Relaxed point defects in LaVO4 (P21/c)

Each is one defect in a periodic cell, named by the atoms that it adds and removes. Nearby atoms may have rearranged, and its site needn't be the most stable one. Unless it was free, the lattice is the bulk crystal's, which may come from another functional.

V in place of one O atom (La12O47V13, charge -1, atomic moments summing to 3.4 μB), loosely relaxed in r2SCAN:
72
Lattice="-6.7238 7.2896 -0.0036 -1.8152 -7.2896 -6.8199 -4.9086 -7.2896 6.8163" pbc="T T T"
O -8.436 -1.122 -5.88
V -7.441 -2.446 -5.462
O -4.292 -7.303 -5.249
La -2.068 -6.072 -4.876
V -5.45 -6.115 -4.797
O -4.496 -4.841 -4.131
O -6.404 -2.112 -4.15
O -6.496 -6.653 -3.578
O -6.545 0.709 -3.644
O -8.967 -0.441 -2.971
O -4.206 -9.696 -2.703
O -4.139 -2.479 -2.664
O -8.88 -5.136 -2.615
O -2.173 -4.998 -2.621
V -3.141 -1.193 -2.103
La -6.614 -8.535 -1.955
La -6.534 -1.13 -1.914
V -9.815 -1.365 -1.814
O -6.554 -3.664 -1.67
O -4.275 0.042 -1.678
O -6.65 -10.976 -1.636
O -6.633 3.698 -1.569
La -4.398 -4.698 -1.519
La -11.081 -4.632 -1.497
La -4.425 2.525 -1.493
V -7.783 -4.844 -1.336
V -7.836 2.493 -1.304
O -6.872 -6.224 -0.935
O -8.481 -1.963 -0.861
O -2.017 -1.65 -0.896
O -8.738 -8.885 -0.801
O -6.924 1.116 -0.832
O -9.046 -11.753 -0.162
O -8.842 -4.594 -0.002
O -2.217 -4.459 -0.043
O -10.903 -2.494 -0.027
O -4.424 -2.846 0.094
O -4.495 4.518 0.115
V -4.25 -7.718 0.204
O -6.143 -8.25 0.575
O -4.723 -5.794 0.642
O -11.452 -5.379 0.834
O -6.485 -1.107 0.805
O -4.762 1.665 0.823
V -5.562 -9.905 1.333
V -5.568 -2.464 1.307
O -9.323 -0.076 1.426
La -9.052 -9.844 1.516
O -9.236 -7.282 1.54
La -2.245 -2.492 1.545
O -7.028 -10.984 1.6
La -8.951 -2.563 1.571
O -6.7 -3.709 1.676
O -6.771 3.594 1.68
La -6.961 -6.184 1.797
La -6.988 1.145 1.879
V -10.349 -6.036 2.001
V -3.62 -5.972 2.131
O -4.521 -2.118 2.6
O -9.355 -4.832 2.726
O -11.144 -2.208 2.675
O -9.192 2.506 2.683
O -4.787 -6.468 3.28
O -7.031 -8.082 3.403
O -7.056 -0.73 3.515
O -7.106 -5.241 4.179
O -8.989 -2.49 4.235
La -11.45 -1.157 4.784
V -8.075 -1.161 4.812
O -9.227 0.081 5.163
V -6.058 -4.903 5.48
O -5.212 -6.256 6.079

V in place of one O atom (La12O47V13, charge +2, atomic moments summing to 4.6 μB), loosely relaxed in r2SCAN:
72
Lattice="-6.7238 7.2896 -0.0036 -1.8152 -7.2896 -6.8199 -4.9086 -7.2896 6.8163" pbc="T T T"
O -8.386 -1.172 -6.111
V -7.462 -2.481 -5.461
O -4.131 -7.31 -5.11
La -1.913 -6.183 -5.039
V -5.369 -6.155 -4.756
O -6.316 -2.04 -4.274
O -4.49 -4.804 -4.166
O -6.536 -6.549 -3.559
O -6.509 0.807 -3.545
O -8.801 -1.183 -3.377
O -4.167 -2.533 -2.709
O -9.045 -5.254 -2.576
O -2.365 -5.846 -2.516
V -3.065 -1.229 -2.21
V -9.566 -0.39 -2.093
O -6.854 3.538 -2.095
La -6.668 -8.549 -1.98
La -6.332 -1.196 -1.967
O -6.761 -3.561 -1.828
O -4.322 -0.029 -1.823
O -4.58 -7.232 -1.715
La -4.633 -4.766 -1.582
La -4.484 2.382 -1.557
La -11.293 -4.703 -1.496
V -7.845 2.288 -1.475
V -7.968 -4.718 -1.352
O -4.73 -9.747 -1.027
O -1.925 -1.528 -0.92
O -8.822 -8.925 -0.783
O -6.763 1.183 -0.753
O -6.999 -5.967 -0.682
O -9.135 -1.006 -0.464
O -2.133 -4.418 -0.267
O -9.024 -4.074 -0.181
V -4.33 -8.261 0.018
O -4.395 -2.957 0.056
O -4.636 4.329 0.082
O -6.295 -8.314 0.589
O -4.483 -6.139 0.715
O -6.478 -1.271 0.742
O -11.303 -5.628 0.785
O -4.599 1.527 0.781
V -5.419 -2.506 1.332
La -2.167 -2.442 1.3
La -9.153 -9.913 1.466
O -6.858 -11.009 1.707
O -9.128 -7.359 1.719
La -8.603 -2.463 1.684
O -6.787 3.576 1.721
O -6.482 -3.786 1.786
O -10.88 -1.985 1.794
V -5.912 -9.561 1.863
La -6.886 -6.242 1.854
La -6.805 1.125 1.932
O -8.976 0.091 2.023
V -10.255 -6.09 2.059
V -3.52 -6.062 2.171
O -4.298 -1.989 2.519
O -9.237 -4.816 2.596
O -2.809 -4.571 2.622
O -6.718 -8.525 3.205
O -4.643 -6.538 3.37
O -7.014 -0.952 3.485
O -7.182 -5.647 4.216
O -9.144 -2.494 4.225
O -5.088 -3.75 4.784
V -8.101 -1.23 4.791
La -11.357 -1.152 4.995
O -9.191 0.019 5.202
V -6.097 -4.989 5.372
O -5.002 -6.126 6.098
O -7.196 -4.444 6.56

V in place of one O atom (La12O47V13, charge +4, atomic moments summing to 0.9 μB), loosely relaxed in r2SCAN:
72
Lattice="-6.7238 7.2896 -0.0036 -1.8152 -7.2896 -6.8199 -4.9086 -7.2896 6.8163" pbc="T T T"
O -8.441 -1.168 -6.04
V -7.467 -2.468 -5.44
O -4.146 -7.293 -5.138
La -1.959 -6.143 -5.05
V -5.354 -6.12 -4.758
O -6.323 -2.05 -4.237
O -4.424 -4.798 -4.142
O -6.524 -6.514 -3.562
O -6.547 0.762 -3.554
O -9.045 -1.283 -3.238
O -9.049 -5.278 -2.581
O -4.074 -2.557 -2.618
O -2.351 -5.9 -2.414
V -3.055 -1.256 -2.252
O -6.846 3.572 -2.088
La -6.734 -8.519 -2.016
V -9.612 -0.331 -1.997
La -6.344 -1.17 -1.934
O -4.217 -0.035 -1.895
O -4.625 -7.316 -1.786
O -6.772 -3.525 -1.833
La -4.441 2.437 -1.563
La -11.289 -4.848 -1.524
La -4.713 -4.81 -1.548
V -7.979 -4.699 -1.375
V -7.806 2.32 -1.432
O -4.608 -9.751 -0.965
O -2.032 -1.538 -0.931
O -8.841 -8.942 -0.821
O -6.705 1.205 -0.758
O -6.963 -5.928 -0.714
O -9.083 -0.974 -0.447
O -2.055 -4.4 -0.201
O -9.041 -4.099 -0.195
V -4.341 -8.36 -0.046
O -4.389 -3.011 0.074
O -4.653 4.39 0.067
O -6.307 -8.313 0.531
O -4.439 -6.253 0.644
O -6.455 -1.276 0.708
O -11.335 -5.634 0.788
O -4.567 1.59 0.775
V -5.42 -2.517 1.328
La -9.181 -9.908 1.396
La -2.18 -2.455 1.386
O -6.843 -10.929 1.701
O -9.144 -7.375 1.698
La -8.611 -2.467 1.659
La -6.922 -6.197 1.813
O -6.502 -3.785 1.776
O -10.895 -1.929 1.772
O -6.769 3.586 1.755
V -5.92 -9.495 1.867
La -6.784 1.135 1.914
O -8.946 0.067 2.021
V -10.284 -6.115 2.055
V -3.506 -6.109 2.136
O -4.314 -1.999 2.532
O -9.263 -4.84 2.589
O -2.804 -4.615 2.602
O -6.742 -8.441 3.228
O -4.614 -6.567 3.354
O -7.012 -0.952 3.466
O -7.148 -5.565 4.18
O -9.159 -2.491 4.195
O -4.998 -3.732 4.845
V -8.113 -1.235 4.755
La -11.349 -1.142 5.045
O -9.209 0.003 5.204
V -6.063 -4.964 5.361
O -5.006 -6.144 6.083
O -7.159 -4.434 6.56

V in place of one O atom (La12O47V13, charge +6, atomic moments summing to 0.9 μB), loosely relaxed in r2SCAN:
72
Lattice="-6.7238 7.2896 -0.0036 -1.8152 -7.2896 -6.8199 -4.9086 -7.2896 6.8163" pbc="T T T"
O -8.392 -1.199 -6.022
V -7.417 -2.52 -5.456
La -1.934 -6.035 -5.336
V -5.363 -6.124 -4.611
O -3.991 -7.326 -4.512
O -6.405 -2.097 -4.156
O -4.62 -4.694 -4.075
O -6.586 0.681 -3.634
O -6.573 -6.47 -3.472
O -9.516 -1.959 -3.259
V -3.16 -7.717 -2.77
O -2.309 -6.032 -2.822
O -4.131 -2.46 -2.602
O -8.958 -5.31 -2.541
O -6.854 3.445 -2.079
V -3.143 -1.165 -2.037
La -6.86 -8.396 -1.923
La -6.414 -1.175 -1.879
O -4.584 -7.422 -1.723
O -6.739 -3.557 -1.687
O -4.304 0.046 -1.696
La -4.608 -4.655 -1.569
V -7.859 2.163 -1.627
O -6.509 -10.786 -1.504
La -11.133 -4.88 -1.524
La -4.488 2.46 -1.429
V -7.893 -4.79 -1.293
O -8.871 -0.646 -1.085
O -8.873 -8.974 -0.788
O -2.04 -1.525 -0.768
O -6.772 1.166 -0.759
O -6.925 -6.066 -0.665
O -2.262 -4.519 -0.524
V -3.608 -7.883 -0.165
O -8.97 -4.253 -0.085
O -10.879 -2.243 0.03
O -8.643 -11.897 0.122
O -4.414 -2.953 0.154
O -4.451 4.354 0.17
O -4.414 -6.19 0.49
O -6.545 -8.436 0.836
O -11.334 -5.394 0.795
O -6.563 -1.282 0.796
O -4.497 1.364 0.829
V -5.59 -9.732 1.339
La -2.164 -2.603 1.344
V -5.478 -2.488 1.4
O -9.323 -0.32 1.49
O -6.734 3.466 1.545
La -9.048 -9.806 1.561
O -9.239 -7.312 1.585
O -6.705 -10.917 1.809
O -6.541 -3.793 1.809
La -8.715 -2.731 1.884
La -6.8 1.077 1.874
La -7.028 -6.192 1.959
V -3.551 -6.194 2.019
V -10.34 -6.086 2.049
O -9.254 2.367 2.48
O -11.306 -2.046 2.599
O -4.379 -2.018 2.635
O -9.27 -4.921 2.751
O -4.693 -6.471 3.189
O -6.962 -8.027 3.549
O -7.2 -0.937 3.487
O -7.098 -5.01 4.287
O -9.22 -2.551 4.281
V -8.21 -1.27 4.837
La -11.512 -1.206 4.912
O -9.303 0.006 5.173
V -5.937 -4.742 5.495
O -4.933 -6.111 5.833

V in place of one La atom (La11O48V13, charge +2), loosely relaxed in r2SCAN:
72
Lattice="-6.7238 7.2896 -0.0036 -1.8152 -7.2896 -6.8199 -4.9086 -7.2896 6.8163" pbc="T T T"
O -8.261 -0.922 -5.739
V -7.444 -2.432 -5.43
O -3.36 -6.506 -5.167
V -5.131 -5.811 -4.917
V -8.508 0.625 -4.577
O -6.345 -2.205 -4.172
O -4.773 -4.425 -4.046
O -5.753 -6.799 -3.722
O -8.672 -0.776 -3.291
O -6.2 0.507 -3.303
O -1.916 -5.555 -3.133
O -4.111 -9.812 -2.677
O -8.969 -5.177 -2.711
O -4.145 -2.418 -2.467
V -9.821 -1.275 -2.059
La -6.494 -8.487 -1.91
V -3.096 -1.171 -1.921
O -6.736 3.568 -1.877
La -6.383 -1.291 -1.73
O -6.762 -10.905 -1.639
La -4.662 -4.858 -1.573
La -11.316 -4.81 -1.58
O -6.795 -3.667 -1.629
V -7.862 2.32 -1.619
O -4.167 -7.352 -1.543
La -4.444 2.544 -1.484
V -7.984 -4.899 -1.359
O -4.198 0.044 -1.419
O -6.923 -6.203 -0.994
O -8.772 -8.955 -0.844
O -8.769 -1.801 -0.837
O -6.98 1.128 -0.782
O -1.951 -1.596 -0.686
O -2.377 -4.461 -0.564
O -9.137 -4.66 -0.102
O -9.067 -11.821 -0.015
O -4.655 4.576 0.021
O -4.618 -2.957 0.118
O -11.344 -3.068 0.181
O -6.53 -8.358 0.733
O -4.751 -5.722 0.747
O -6.532 -1.138 0.808
O -4.694 1.732 0.898
O -12.069 -5.875 1.306
V -5.678 -9.716 1.392
La -2.398 -2.714 1.417
V -5.675 -2.514 1.387
La -8.99 -9.706 1.479
La -9.131 -2.596 1.481
O -9.255 -7.217 1.554
O -9.162 -0.095 1.563
O -6.88 3.652 1.557
O -6.881 -3.712 1.702
La -6.945 1.121 1.832
O -6.917 -10.745 1.891
La -6.929 -6.174 1.925
V -3.617 -6.185 1.943
V -10.441 -6.129 2.136
O -9.338 2.423 2.472
O -4.529 -2.204 2.614
O -11.256 -2 2.605
O -9.577 -4.774 2.687
O -4.664 -6.58 3.21
O -7.001 -8.005 3.591
O -6.837 -0.639 3.569
O -8.964 -2.434 4.098
O -7.173 -5.162 4.225
V -7.997 -1.152 4.728
La -11.388 -1.15 4.884
O -9.165 0.053 5.179
V -6.099 -4.861 5.531
O -5.062 -6.172 5.802

V in place of one La atom (La11O48V13, charge +1, atomic moments summing to 0.9 μB), loosely relaxed in r2SCAN:
72
Lattice="-6.7238 7.2896 -0.0036 -1.8152 -7.2896 -6.8199 -4.9086 -7.2896 6.8163" pbc="T T T"
O -8.44 -1.024 -5.887
V -7.453 -2.389 -5.448
O -3.7 -6.845 -5.055
V -5.264 -5.891 -4.825
V -8.683 0.537 -4.608
O -6.34 -2.005 -4.219
O -4.795 -4.45 -4.102
O -6.141 -6.626 -3.595
O -8.614 -0.792 -3.295
O -2.071 -5.542 -3.026
O -5.898 0.74 -2.986
O -4.039 -9.821 -2.688
O -8.971 -5.247 -2.703
O -4.132 -2.417 -2.563
V -9.805 -1.255 -2.071
V -3.062 -1.203 -1.971
La -6.514 -8.47 -1.89
O -6.72 3.508 -1.887
O -6.749 -10.905 -1.758
O -6.763 -3.663 -1.712
La -6.371 -1.265 -1.715
O -4.207 -7.346 -1.625
La -11.289 -4.799 -1.635
La -4.581 -4.824 -1.594
V -7.902 2.29 -1.613
La -4.456 2.495 -1.524
V -7.949 -4.886 -1.388
O -4.105 -0.04 -1.299
O -6.949 -6.193 -0.886
O -8.765 -8.911 -0.821
O -8.771 -1.74 -0.825
O -1.89 -1.715 -0.808
O -7.096 1.06 -0.719
O -2.388 -4.418 -0.54
O -9.086 -4.54 -0.162
O -9.013 -11.75 -0.1
O -4.652 4.542 0.035
O -11.349 -3.087 0.146
O -4.612 -2.905 0.083
O -6.511 -8.378 0.723
O -4.726 -5.706 0.721
O -6.549 -1.157 0.819
O -4.679 1.659 0.828
V -5.658 -9.739 1.376
La -2.299 -2.636 1.375
V -5.622 -2.488 1.394
La -9.008 -9.732 1.476
O -12.064 -6.049 1.512
La -9.078 -2.547 1.478
O -9.148 -0.054 1.586
O -6.812 3.644 1.646
O -9.254 -7.232 1.657
O -6.808 -3.692 1.747
La -6.91 1.121 1.843
O -6.895 -10.772 1.867
La -6.914 -6.168 1.871
V -3.598 -6.128 1.938
V -10.421 -6.132 2.264
O -9.54 -4.713 2.538
O -9.346 2.493 2.474
O -4.435 -2.089 2.569
O -11.229 -2.005 2.58
O -4.635 -6.539 3.21
O -6.873 -0.722 3.546
O -6.974 -7.976 3.559
O -8.98 -2.462 4.141
O -7.187 -5.216 4.19
V -8.013 -1.17 4.743
La -11.379 -1.178 4.874
O -9.17 0.051 5.17
V -6.082 -4.858 5.466
O -5.046 -6.153 5.845
